Relaxed structures from a DFT study of interstitial H in amorphous In-Ga-Zn oxide (In:Ga:Zn = 2:1:1)

They can include metastable forms and reference structures, such as a clean host or a free molecule. Learned potentials proposed many of the starting structures, and made any amorphous part.

A periodic cell (Ga18HIn36O99Zn18, charge -1), relaxed in r2SCAN:
172
Lattice="13.1901 0 0 0 13.1901 0 0 0 13.1901" pbc="T T T"
O 13.008 12.948 0.036
O 1.991 1.453 0.065
H 5.239 6.052 0.095
O 11.021 1.841 0.342
O 6.062 5.425 0.322
O 1.266 10.323 0.329
O 10.117 11.421 0.522
O 2.879 4.38 0.567
Ga 9.33 4.916 0.582
In 5.727 11.57 0.587
O 11.14 4.998 0.712
In 9.799 9.464 0.706
Zn 7.064 7.175 0.911
O 4.87 2.352 0.987
Zn 4.708 4.283 1.113
O 11.838 8.797 1.095
O 4.191 10.18 1.068
Ga 1.931 2.974 1.186
O 0.12 3.302 1.198
O 8.615 3.274 1.236
O 1.933 7.137 1.427
In 3.81 8.197 1.531
Zn 12.384 1.607 1.688
In 0.579 11.854 1.661
Zn 9.763 1.842 1.934
O 8.463 8.458 1.907
O 7.221 1.065 1.991
O 8.338 5.788 1.957
O 4.505 12.889 1.996
O 7.165 11.289 2.114
Ga 5.424 1.251 2.357
O 5.78 7.86 2.423
In 11.965 4.603 2.59
O 9.798 0.076 2.745
Zn 6.922 9.477 2.774
Ga 8.039 12.768 2.802
O 13.156 0.366 2.904
O 2.489 2.49 2.861
In 7.526 4.067 2.89
Ga 12.082 9.102 2.939
O 12.351 10.911 2.945
O 11.176 2.728 3.037
O 5.527 4.596 2.993
O 2.046 11.337 2.975
In 1.682 6.705 3.438
Ga 3.626 12.115 3.409
In 9.113 7.052 3.45
O 3.15 8.274 3.531
O 0.499 4.962 3.678
O 10.801 5.883 3.777
O 0.018 7.979 3.824
Zn 1.382 1.326 3.946
In 11.439 12.607 3.926
O 5.204 1.93 4.011
In 5.242 6.544 3.976
O 10.519 8.627 3.975
In 3.828 3.567 4.053
O 4.7 10.829 4.224
O 3.367 5.589 4.259
O 8.345 2.924 4.351
O 7.582 12.955 4.627
O 2.735 0.019 4.71
O 7.401 9.753 4.659
Zn 1.29 11.626 4.75
Zn 10.271 2.728 4.782
O 7.389 6.613 4.782
Ga 3.719 9.351 4.87
Zn 9.33 9.746 5.056
In 11.877 7.104 5.214
O 10.335 11.327 5.283
O 10.73 0.901 5.438
In 6.78 1.899 5.352
O 0.649 2.131 5.52
In 6.257 11.446 5.531
In 0.323 4.146 5.606
O 4.786 7.916 5.591
O 12.936 12.28 5.637
O 2.308 10.226 5.671
O 3.216 2.967 5.973
O 11.48 3.698 5.996
O 5.994 3.85 6.118
In 6.916 8.398 6.236
In 9.19 12.921 6.222
O 5.321 0.089 6.308
O 0.286 6.105 6.303
Zn 12.45 1.105 6.364
Zn 7.343 5.289 6.443
In 3.361 0.893 6.556
O 10.429 6.477 6.606
O 12.144 8.729 6.761
In 11.901 10.822 6.768
O 8.87 9.06 6.901
O 7.862 1.311 7.047
O 5.547 9.978 6.997
Ga 4.453 3.734 7.134
O 8.762 4.179 7.103
Ga 10.512 4.74 7.147
O 7.673 11.75 7.177
O 6.497 6.796 7.526
In 4.277 7.216 7.549
Zn 0.535 7.582 7.516
In 2.14 10.542 7.648
Zn 10.25 7.926 7.783
O 2.379 8.263 7.789
O 10.447 11.961 7.912
O 3.945 5.23 8.036
O 2.47 12.752 7.95
In 6.412 0.056 8.081
O 4.539 2.138 8.105
O 12.701 1.164 8.255
O 0.158 10.937 8.39
In 8.755 10.449 8.537
In 8.243 2.732 8.565
Zn 0.596 12.941 8.835
O 11.204 4.464 8.857
O 9.969 1.654 8.99
In 5.325 10.075 9.075
O 10.575 9.306 9.255
O 9.08 7 9.443
Zn 7.122 7.156 9.38
O 4.621 8.15 9.443
O 3.119 10.451 9.443
Ga 10.117 13.07 9.365
In 11.862 2.564 9.511
O 0.294 7.894 9.493
O 7.268 9.299 9.573
O 5.453 12.111 9.578
O 6.725 1.412 9.694
Zn 12.516 9.68 9.683
O 8.595 12.139 9.813
Ga 5 2.199 9.893
O 7.961 4.25 9.862
Zn 4.165 5.316 10.011
In 2.455 8.333 10.028
In 3.282 12.45 10.134
In 9.798 5.144 10.379
Ga 10.062 8.096 10.606
O 1.238 12.833 10.64
O 4.977 3.769 10.749
O 5.904 6.334 10.686
O 2.782 6.386 10.73
O 3.782 1.18 10.755
O 11.084 0.148 10.937
Ga 13.031 6.738 10.941
O 11.219 6.729 11.028
In 7.132 12.848 11.126
O 13.117 2.274 11.239
O 10.632 3.284 11.258
In 6.79 4.592 11.601
Ga 4.946 7.705 11.64
Zn 7.465 9.413 11.575
O 12.246 10.047 11.588
O 3.523 9.059 11.72
O 0.388 5.196 11.764
Ga 10.21 1.568 11.928
Ga 0.765 0.812 11.957
O 9.281 8.904 11.99
O 8.53 0.978 12.09
O 0.822 7.833 12.087
O 6.823 11.084 12.121
O 8.702 5.511 12.199
In 11.473 11.839 12.319
O 3.561 12.047 12.269
In 12.3 3.758 12.57
O 6.377 8.294 12.662
O 5.936 0.333 12.757
In 3.938 0.919 12.824
In 2.13 6.106 12.772
Ga 3.004 10.416 12.845
Ga 13.143 9.135 12.972
In 7.116 2.153 13.149
O 4.145 6.847 13.115

A periodic cell (Ga18HIn36O99Zn18, charge -1), relaxed in HSE06:
172
Lattice="13.1901 0 0 0 13.1901 0 0 0 13.1901" pbc="T T T"
O 2.001 1.459 0.046
O 13.044 12.904 0.02
H 5.238 6.066 0.13
O 11.039 1.784 0.344
O 6.045 5.447 0.319
O 1.293 10.308 0.337
O 2.88 4.387 0.548
O 10.136 11.382 0.525
Ga 9.332 4.901 0.575
In 5.738 11.571 0.603
O 11.143 4.982 0.707
In 9.814 9.436 0.699
Zn 7.064 7.174 0.93
O 4.783 2.321 1.01
O 4.209 10.16 1.031
Zn 4.721 4.253 1.077
O 11.842 8.802 1.111
Ga 1.949 2.976 1.171
O 0.134 3.308 1.184
O 8.642 3.264 1.236
O 1.93 7.129 1.456
In 3.786 8.214 1.584
Zn 12.396 1.639 1.717
In 0.586 11.845 1.666
Zn 9.779 1.819 1.914
O 8.481 8.446 1.912
O 7.229 1.075 1.984
O 8.347 5.766 1.963
O 4.531 12.871 2.02
O 7.168 11.296 2.121
Ga 5.434 1.247 2.343
O 5.766 7.867 2.445
In 11.959 4.619 2.583
O 9.801 0.064 2.761
Zn 6.947 9.475 2.78
Ga 8.037 12.779 2.803
O 13.153 0.36 2.907
O 2.464 2.526 2.868
In 7.533 4.029 2.859
O 11.175 2.75 3.028
O 5.552 4.575 2.981
Ga 12.08 9.1 2.954
O 12.364 10.907 2.951
O 2.051 11.373 2.977
In 9.117 7.037 3.444
Ga 3.631 12.133 3.429
In 1.677 6.707 3.45
O 3.093 8.314 3.55
O 0.475 4.985 3.683
O 10.807 5.897 3.775
O 0.005 7.972 3.841
In 11.445 12.595 3.929
Zn 1.383 1.344 3.959
O 5.229 1.933 4
In 3.842 3.56 4.037
In 5.281 6.518 3.965
O 10.509 8.621 3.978
O 3.4 5.591 4.22
O 4.699 10.844 4.24
O 8.329 2.935 4.356
O 7.585 12.954 4.629
O 2.742 0.037 4.723
O 7.41 9.754 4.664
Zn 10.263 2.718 4.77
O 7.396 6.622 4.772
Zn 1.298 11.636 4.758
Ga 3.72 9.366 4.875
Zn 9.338 9.745 5.073
In 11.866 7.112 5.226
O 10.342 11.329 5.294
O 10.727 0.892 5.433
In 6.78 1.911 5.364
O 0.62 2.169 5.511
In 6.269 11.451 5.525
In 0.269 4.164 5.593
O 4.788 7.914 5.559
O 12.93 12.273 5.641
O 2.333 10.26 5.691
O 3.239 2.943 5.943
O 11.449 3.703 5.995
O 5.988 3.841 6.133
In 6.913 8.4 6.224
In 9.191 12.92 6.21
O 5.344 0.087 6.33
O 0.257 6.099 6.315
Zn 12.445 1.119 6.365
Zn 7.332 5.283 6.458
In 3.394 0.885 6.565
O 10.441 6.473 6.624
O 12.129 8.747 6.765
In 11.896 10.835 6.782
O 8.854 9.061 6.913
O 7.87 1.31 7.046
O 5.573 9.982 6.967
Ga 4.433 3.732 7.124
O 8.75 4.175 7.123
Ga 10.495 4.736 7.159
O 7.692 11.747 7.161
O 6.498 6.803 7.501
In 4.257 7.211 7.481
Zn 0.514 7.588 7.524
In 2.116 10.55 7.655
Zn 10.218 7.92 7.795
O 2.357 8.266 7.757
O 10.437 11.958 7.924
O 2.475 12.757 7.942
O 3.926 5.245 7.997
In 6.45 0.028 8.088
O 4.498 2.15 8.103
O 12.693 1.182 8.259
O 0.149 10.943 8.394
In 8.745 10.449 8.539
In 8.246 2.724 8.576
Zn 0.615 12.97 8.826
O 11.177 4.44 8.867
O 9.96 1.648 9.025
In 5.318 10.067 9.033
O 4.619 8.142 9.32
O 10.559 9.301 9.271
Zn 7.082 7.179 9.372
O 3.127 10.454 9.417
Ga 10.096 13.062 9.376
In 11.849 2.559 9.523
O 9.053 6.994 9.457
O 0.323 7.903 9.52
O 7.254 9.319 9.579
O 5.455 12.09 9.557
O 6.715 1.404 9.673
Zn 12.511 9.675 9.697
O 8.552 12.154 9.785
Ga 4.997 2.203 9.874
O 7.964 4.235 9.872
Zn 4.162 5.351 9.981
In 2.507 8.313 9.976
In 3.298 12.445 10.123
In 9.784 5.135 10.387
Ga 10.046 8.08 10.607
O 1.269 12.863 10.623
O 4.986 3.794 10.674
O 5.878 6.37 10.711
O 3.818 1.163 10.755
O 2.793 6.407 10.756
O 11.059 0.115 10.949
O 11.222 6.722 10.992
Ga 13.036 6.744 10.957
In 7.127 12.85 11.141
O 13.099 2.257 11.241
O 10.64 3.279 11.281
In 6.774 4.582 11.596
Zn 7.465 9.429 11.584
O 12.26 10.057 11.607
Ga 4.948 7.702 11.721
O 3.563 9.063 11.662
O 0.395 5.195 11.762
Ga 10.216 1.558 11.935
Ga 0.773 0.807 11.956
O 9.281 8.889 11.996
O 8.534 0.97 12.085
O 0.795 7.808 12.138
O 6.837 11.101 12.144
O 8.7 5.498 12.2
In 11.48 11.836 12.339
O 3.553 12.039 12.251
In 12.318 3.758 12.564
O 6.396 8.304 12.686
O 5.935 0.329 12.773
In 3.94 0.902 12.813
In 2.126 6.121 12.792
Ga 3.022 10.399 12.818
Ga 13.15 9.142 12.988
In 7.119 2.174 13.099
O 4.119 6.886 13.173
